Relaxed structures from a DFT study of the ligand transfer F* + SOCl2 → Cl* + SOFCl, which hands Cl to a top Hf atom (originally bonded to 5 F and 3 O) on fluorinated monoclinic HfO2(-111), with 18.3 F per nm²

They can include metastable forms and reference structures, such as a clean host or a free molecule. Learned potentials proposed many of the starting structures, and made any amorphous part.

A slab (Cl2F48Hf36O49S), relaxed in r2SCAN+rVV10 with the first 48 atoms held:
136
Lattice="11.8704 0 0 -4.9449 11.0328 0 0 0 27.5" pbc="T T F"
F 9.338 1.95 6.002
F 3.736 5.632 6
F -1.868 9.308 6
F 6.496 1.331 6.55
F 0.893 5.012 6.549
F 7.156 8.689 6.55
F 2.478 2.904 6.79
F 8.741 6.584 6.793
F 3.136 10.257 6.793
F -0.059 2.375 6.91
F 6.208 6.051 6.912
F 0.603 9.726 6.913
F 7.902 3.656 7.112
F 2.297 7.333 7.113
F -3.308 11.009 7.113
F 10.588 0.273 7.436
F 4.982 3.952 7.436
F -0.624 7.63 7.437
O 4.238 0.622 7.831
Hf 9.644 2.478 7.787
O -1.368 4.301 7.831
Hf 4.039 6.155 7.787
O 4.898 7.978 7.832
Hf -1.566 9.832 7.786
Hf 6.326 0.195 8.047
Hf 0.721 3.875 8.045
Hf 6.986 7.552 8.046
Hf 3.796 2.488 8.232
Hf -1.809 6.166 8.234
Hf 4.457 9.844 8.233
F 8.348 0.873 8.5
F 2.743 4.551 8.499
F -2.862 8.229 8.502
Hf 0.484 0.349 8.714
Hf 6.749 4.027 8.713
Hf 1.143 7.705 8.713
F 1.806 2.053 8.871
O 5.873 2.157 8.941
F 8.072 5.729 8.873
O 0.267 5.835 8.941
F 2.467 9.407 8.875
O 6.533 9.512 8.942
O -0.677 2.062 9.205
O 5.588 5.74 9.205
O -0.017 9.419 9.206
O 8.494 3.226 9.455
O 2.889 6.904 9.455
O -2.716 10.583 9.456
O 3.813 2.919 10.165
O -1.793 6.588 10.188
O 4.473 10.265 10.173
O 6.603 0.203 10.478
O 0.993 3.886 10.487
O 7.274 7.563 10.509
O 0.215 0.246 10.817
O 6.478 3.934 10.817
O 0.868 7.606 10.82
Hf 5.508 1.972 11.084
Hf -0.107 5.657 11.121
Hf 6.147 9.335 11.11
O 4.203 0.422 11.245
Hf -0.293 2.312 11.288
O -1.393 4.097 11.286
Hf 5.983 6 11.31
O 4.865 7.776 11.263
Hf 0.371 9.671 11.292
O 9.628 1.686 11.511
Hf 8.526 3.467 11.509
Hf 2.927 7.146 11.515
O -1.582 9.039 11.543
Hf -2.673 10.831 11.489
O 4.039 5.363 11.552
Hf 8.362 0.13 11.725
Hf 2.747 3.806 11.707
Hf -2.841 7.46 11.747
O 1.76 1.849 11.98
O 8.036 5.522 12.003
O 2.425 9.207 11.976
O 7.236 1.9 12.333
O 1.651 5.582 12.339
O -3.964 9.257 12.366
O 4.425 2.842 12.626
O -1.175 6.523 12.703
O 5.108 10.236 12.654
O -0.278 2.504 13.346
O 0.411 9.977 13.33
O 6.051 6.324 13.355
O 2.609 0.028 13.591
O 8.872 3.664 13.587
O 3.281 7.4 13.619
O 2.371 3.604 13.84
F 6.392 3.766 13.912
O -3.217 7.28 13.922
F 0.813 7.451 13.917
O 3.019 10.992 13.857
F 0.146 0.025 14.135
Hf 1.474 1.76 14.079
Hf 7.756 5.419 14.097
Hf 2.14 9.134 14.058
F 5.493 1.247 14.325
F -0.039 4.856 14.321
F 6.143 8.695 14.429
Hf 4.42 3.293 14.565
Hf -3.588 9.283 14.569
Hf 7.521 1.96 14.709
Hf 1.986 5.591 14.73
Hf -1.103 6.963 14.697
Hf 5.037 10.673 14.663
O -1.546 8.872 14.833
O 4.08 5.184 14.855
O 9.565 1.541 14.962
Hf -1.402 3.319 15.02
Hf -0.74 10.705 15.026
Hf 4.883 7.031 15.065
F -2.281 5.373 15.247
F 3.26 1.784 15.363
F 3.839 9.16 15.381
F 0.367 2.211 15.691
F 6.639 5.864 15.706
F 0.983 9.482 15.675
F 8.201 3.493 15.866
F -2.889 10.726 15.875
F 5.709 2.912 16.026
F 0.423 6.464 15.966
F 2.839 6.995 15.958
F 7.331 0.819 16.219
F 1.96 4.385 16.213
F 7.857 8.412 16.217
F 5.967 10.504 16.326
F -1.174 3.772 16.842
F 4.442 0.012 16.874
O -1.772 7.147 16.906
F 5.2 7.512 16.862
S -2.061 8.13 17.961
Cl 8.429 7.224 19.143
Cl -0.424 8.061 19.187

A slab (Cl2F48Hf36O49S), relaxed in r2SCAN+rVV10 with the first 48 atoms held:
136
Lattice="11.8704 0 0 -4.9449 11.0328 0 0 0 27.5" pbc="T T F"
F 9.338 1.95 6.002
F 3.736 5.632 6
F -1.868 9.308 6
F 6.496 1.331 6.55
F 0.893 5.012 6.549
F 7.156 8.689 6.55
F 2.478 2.904 6.79
F 8.741 6.584 6.793
F 3.136 10.257 6.793
F -0.059 2.375 6.91
F 6.208 6.051 6.912
F 0.603 9.726 6.913
F 7.902 3.656 7.112
F 2.297 7.333 7.113
F -3.308 11.009 7.113
F 10.588 0.273 7.436
F 4.982 3.952 7.436
F -0.624 7.63 7.437
O 4.238 0.622 7.831
Hf 9.644 2.478 7.787
O -1.368 4.301 7.831
Hf 4.039 6.155 7.787
O 4.898 7.978 7.832
Hf -1.566 9.832 7.786
Hf 6.326 0.195 8.047
Hf 0.721 3.875 8.045
Hf 6.986 7.552 8.046
Hf 3.796 2.488 8.232
Hf -1.809 6.166 8.234
Hf 4.457 9.844 8.233
F 8.348 0.873 8.5
F 2.743 4.551 8.499
F -2.862 8.229 8.502
Hf 0.484 0.349 8.714
Hf 6.749 4.027 8.713
Hf 1.143 7.705 8.713
F 1.806 2.053 8.871
O 5.873 2.157 8.941
F 8.072 5.729 8.873
O 0.267 5.835 8.941
F 2.467 9.407 8.875
O 6.533 9.512 8.942
O -0.677 2.062 9.205
O 5.588 5.74 9.205
O -0.017 9.419 9.206
O 8.494 3.226 9.455
O 2.889 6.904 9.455
O -2.716 10.583 9.456
O 3.813 2.919 10.165
O -1.794 6.588 10.186
O 4.473 10.266 10.173
O 6.604 0.203 10.479
O 0.993 3.885 10.483
O 7.273 7.562 10.507
O 0.215 0.247 10.817
O 6.478 3.933 10.817
O 0.869 7.606 10.819
Hf 5.508 1.971 11.084
Hf -0.106 5.656 11.115
Hf 6.15 9.336 11.111
O 4.204 0.422 11.244
Hf -0.295 2.312 11.288
O -1.393 4.097 11.284
Hf 5.982 5.999 11.309
O 4.866 7.777 11.265
Hf 0.371 9.671 11.291
O 9.627 1.688 11.512
Hf 8.525 3.468 11.509
Hf 2.928 7.146 11.513
O -1.581 9.039 11.541
Hf -2.674 10.83 11.494
O 4.038 5.362 11.55
Hf 8.362 0.13 11.724
Hf 2.745 3.804 11.707
Hf -2.845 7.464 11.744
O 1.755 1.852 11.98
O 8.034 5.522 12.002
O 2.427 9.205 11.976
O 7.236 1.901 12.334
O 1.65 5.579 12.337
O -3.963 9.256 12.366
O 4.424 2.843 12.627
O -1.175 6.521 12.693
O 5.109 10.24 12.652
O -0.281 2.507 13.349
O 0.415 9.978 13.329
O 6.048 6.319 13.355
O 2.618 0.048 13.59
O 8.876 3.671 13.59
O 3.279 7.395 13.62
O 2.371 3.605 13.842
F 6.396 3.761 13.916
O -3.217 7.273 13.914
F 0.814 7.444 13.914
O 3.019 10.991 13.858
F 0.151 0.02 14.137
Hf 1.473 1.76 14.081
Hf 7.753 5.42 14.098
Hf 2.14 9.132 14.057
F 5.49 1.244 14.326
F -0.046 4.862 14.321
F 6.13 8.689 14.417
Hf 4.422 3.288 14.566
Hf -3.598 9.266 14.599
Hf 7.52 1.954 14.714
Hf 1.985 5.59 14.721
Hf -1.111 6.961 14.674
Hf 5.039 10.67 14.66
O -1.547 8.869 14.801
O 4.074 5.178 14.862
O 9.566 1.538 14.966
Hf -1.405 3.319 15.023
Hf -0.746 10.7 15.021
Hf 4.88 7.026 15.066
F -2.289 5.386 15.266
F 3.256 1.789 15.374
F 3.837 9.161 15.38
F 0.361 2.205 15.695
F 6.627 5.852 15.705
F 0.977 9.461 15.674
F 8.218 3.478 15.876
F -2.879 10.712 15.881
F 5.718 2.906 16.024
F 0.41 6.471 15.969
F 2.828 6.995 15.955
F 7.327 0.807 16.22
F 1.938 4.398 16.216
F 7.841 8.375 16.206
F 5.976 10.491 16.319
F -1.154 3.798 16.84
F 4.448 0.001 16.87
O -1.791 7.24 16.903
F 5.185 7.509 16.863
S -1.137 7.702 18.135
Cl -2.527 8.858 19.065
Cl -1.114 6.082 19.372

A slab (Cl2F48Hf36O49S), relaxed in r2SCAN+rVV10 with the first 48 atoms held:
136
Lattice="11.8704 0 0 -4.9449 11.0328 0 0 0 27.5" pbc="T T F"
F 9.338 1.95 6.002
F 3.736 5.632 6
F -1.868 9.308 6
F 6.496 1.331 6.55
F 0.893 5.012 6.549
F 7.156 8.689 6.55
F 2.478 2.904 6.79
F 8.741 6.584 6.793
F 3.136 10.257 6.793
F -0.059 2.375 6.91
F 6.208 6.051 6.912
F 0.603 9.726 6.913
F 7.902 3.656 7.112
F 2.297 7.333 7.113
F -3.308 11.009 7.113
F 10.588 0.273 7.436
F 4.982 3.952 7.436
F -0.624 7.63 7.437
O 4.238 0.622 7.831
Hf 9.644 2.478 7.787
O -1.368 4.301 7.831
Hf 4.039 6.155 7.787
O 4.898 7.978 7.832
Hf -1.566 9.832 7.786
Hf 6.326 0.195 8.047
Hf 0.721 3.875 8.045
Hf 6.986 7.552 8.046
Hf 3.796 2.488 8.232
Hf -1.809 6.166 8.234
Hf 4.457 9.844 8.233
F 8.348 0.873 8.5
F 2.743 4.551 8.499
F -2.862 8.229 8.502
Hf 0.484 0.349 8.714
Hf 6.749 4.027 8.713
Hf 1.143 7.705 8.713
F 1.806 2.053 8.871
O 5.873 2.157 8.941
F 8.072 5.729 8.873
O 0.267 5.835 8.941
F 2.467 9.407 8.875
O 6.533 9.512 8.942
O -0.677 2.062 9.205
O 5.588 5.74 9.205
O -0.017 9.419 9.206
O 8.494 3.226 9.455
O 2.889 6.904 9.455
O -2.716 10.583 9.456
O 3.812 2.911 10.169
O -1.793 6.594 10.168
O 4.473 10.268 10.18
O 6.607 0.204 10.491
O 0.995 3.876 10.472
O 7.258 7.563 10.481
O 0.21 0.251 10.818
O 6.478 3.926 10.816
O 0.871 7.608 10.815
Hf 5.503 1.973 11.091
Hf -0.101 5.648 11.085
Hf 6.159 9.331 11.101
O 4.21 0.421 11.27
Hf -0.293 2.312 11.296
O -1.397 4.097 11.255
Hf 5.972 5.99 11.294
O 4.87 7.776 11.277
Hf 0.371 9.668 11.3
O 9.632 1.684 11.539
Hf 8.532 3.473 11.51
O 4.026 5.361 11.528
Hf 2.921 7.144 11.511
O -1.576 9.041 11.539
Hf -2.679 10.827 11.513
Hf 8.351 0.126 11.734
Hf 2.739 3.81 11.711
Hf -2.863 7.485 11.71
O 1.764 1.852 11.986
O 8.022 5.532 11.981
O 2.428 9.201 11.99
O 7.248 1.901 12.348
O 1.634 5.577 12.321
O -3.961 9.259 12.335
O 4.431 2.869 12.633
O -1.174 6.533 12.632
O 5.089 10.215 12.673
O -0.255 2.583 13.345
O 5.998 6.227 13.35
O 0.411 9.925 13.349
O 2.635 0.04 13.615
O 8.917 3.74 13.598
O 3.29 7.366 13.605
O -3.231 7.295 13.845
F 0.161 0.079 13.907
O 2.368 3.632 13.851
F 6.435 3.734 13.935
F 0.824 7.408 13.929
O 3.029 10.966 13.878
Hf 1.489 1.77 14.078
Hf 7.755 5.441 14.082
Hf 2.15 9.106 14.081
F 5.48 1.237 14.308
F -0.107 4.903 14.32
F 6.183 8.558 14.313
Hf 4.438 3.291 14.575
Hf -1.159 6.954 14.57
Hf 5.123 10.642 14.621
Hf 7.523 1.912 14.718
Hf -3.651 9.266 14.724
Hf 1.923 5.591 14.757
O 9.607 1.487 14.916
O -1.566 8.83 14.926
Hf -1.411 3.31 15.032
O 4.008 5.16 14.975
Hf 4.859 6.982 15.026
Hf -0.737 10.665 15.05
F 3.943 9.119 15.317
F 3.24 1.832 15.374
F -2.358 5.502 15.381
F 0.324 2.105 15.684
F 6.608 5.818 15.69
F 1.008 9.478 15.692
F 8.318 3.379 15.895
F 2.713 7.07 15.918
F -2.819 10.708 15.927
F 5.747 2.907 16.02
F 0.174 6.552 16.012
F 6.595 10.189 15.956
F 7.276 0.801 16.223
F 1.755 4.435 16.244
F 8.088 8.105 16.229
F 4.544 0.171 16.824
F -1.093 3.821 16.819
F 5.186 7.522 16.819
Cl 4.446 10.877 17.774
S 6.111 9.774 18.653
O -4.789 10.748 19.061
Cl 5.08 9.138 20.332

A slab (ClF47Hf36O48), relaxed in r2SCAN+rVV10 with the first 48 atoms held:
132
Lattice="11.8704 0 0 -4.9449 11.0328 0 0 0 27.5" pbc="T T F"
F 9.338 1.95 6.002
F 3.736 5.632 6
F -1.868 9.308 6
F 6.496 1.331 6.55
F 0.893 5.012 6.549
F 7.156 8.689 6.55
F 2.478 2.904 6.79
F 8.741 6.584 6.793
F 3.136 10.257 6.793
F -0.059 2.375 6.91
F 6.208 6.051 6.912
F 0.603 9.726 6.913
F 7.902 3.656 7.112
F 2.297 7.333 7.113
F -3.308 11.009 7.113
F 10.588 0.273 7.436
F 4.982 3.952 7.436
F -0.624 7.63 7.437
O 4.238 0.622 7.831
Hf 9.644 2.478 7.787
O -1.368 4.301 7.831
Hf 4.039 6.155 7.787
O 4.898 7.978 7.832
Hf -1.566 9.832 7.786
Hf 6.326 0.195 8.047
Hf 0.721 3.875 8.045
Hf 6.986 7.552 8.046
Hf 3.796 2.488 8.232
Hf -1.809 6.166 8.234
Hf 4.457 9.844 8.233
F 8.348 0.873 8.5
F 2.743 4.551 8.499
F -2.862 8.229 8.502
Hf 0.484 0.349 8.714
Hf 6.749 4.027 8.713
Hf 1.143 7.705 8.713
F 1.806 2.053 8.871
O 5.873 2.157 8.941
F 8.072 5.729 8.873
O 0.267 5.835 8.941
F 2.467 9.407 8.875
O 6.533 9.512 8.942
O -0.677 2.062 9.205
O 5.588 5.74 9.205
O -0.017 9.419 9.206
O 8.494 3.226 9.455
O 2.889 6.904 9.455
O -2.716 10.583 9.456
O 3.813 2.914 10.169
O -1.795 6.588 10.17
O 4.47 10.27 10.177
O 6.603 0.208 10.492
O 1 3.873 10.475
O 7.262 7.562 10.487
O 0.214 0.248 10.819
O 6.476 3.929 10.817
O 0.871 7.607 10.815
Hf 5.507 1.974 11.089
Hf -0.093 5.645 11.081
Hf 6.148 9.337 11.108
O 4.207 0.42 11.266
Hf -0.299 2.309 11.296
O -1.388 4.096 11.254
Hf 5.977 5.994 11.309
O 4.867 7.775 11.262
Hf 0.368 9.668 11.3
O 9.625 1.689 11.524
Hf 8.532 3.479 11.514
Hf 2.925 7.149 11.515
O -1.586 9.034 11.536
Hf -2.676 10.822 11.503
O 4.034 5.361 11.553
Hf 8.355 0.131 11.733
Hf 2.739 3.807 11.71
Hf -2.869 7.468 11.708
O 1.758 1.847 11.992
O 8.019 5.529 11.995
O 2.42 9.207 11.985
O 1.641 5.576 12.325
O 7.245 1.913 12.351
O -3.972 9.254 12.355
O 4.416 2.851 12.631
O -1.162 6.528 12.626
O 5.103 10.232 12.662
O 0.389 9.913 13.348
O -0.286 2.515 13.357
O 6.037 6.303 13.363
O 2.62 0.011 13.607
O 8.955 3.759 13.581
O 3.305 7.405 13.604
O 2.356 3.617 13.855
F 6.399 3.765 13.896
O -3.21 7.281 13.858
F 0.837 7.405 13.921
O 3.004 10.982 13.866
F 0.158 0.019 14.095
Hf 1.475 1.749 14.078
Hf 7.755 5.422 14.119
Hf 2.142 9.115 14.078
F 5.471 1.217 14.3
F -0.092 4.873 14.324
F 6.161 8.668 14.434
Hf 4.415 3.296 14.561
Hf -1.136 6.951 14.557
Hf -3.612 9.253 14.65
Hf 5.05 10.682 14.649
Hf 7.478 1.929 14.735
Hf 1.936 5.586 14.756
O 4.021 5.176 14.925
O -1.561 8.82 14.947
O 9.543 1.55 14.953
Hf 4.864 7.016 15.049
Hf -1.421 3.32 15.058
Hf -0.749 10.665 15.056
F 3.24 1.809 15.359
F -2.322 5.507 15.38
F 3.866 9.169 15.375
F 0.355 2.195 15.681
F 6.598 5.841 15.706
F 0.994 9.494 15.691
F 8.163 3.538 15.796
F 2.715 7.062 15.912
F -2.889 10.71 15.903
F 5.736 2.87 15.992
F 0.197 6.535 15.998
F 7.337 0.799 16.243
F 7.966 8.229 16.214
F 1.811 4.442 16.256
F 6.084 10.453 16.253
F 4.513 0.16 16.835
F 5.132 7.495 16.849
Cl -1.233 3.729 17.361
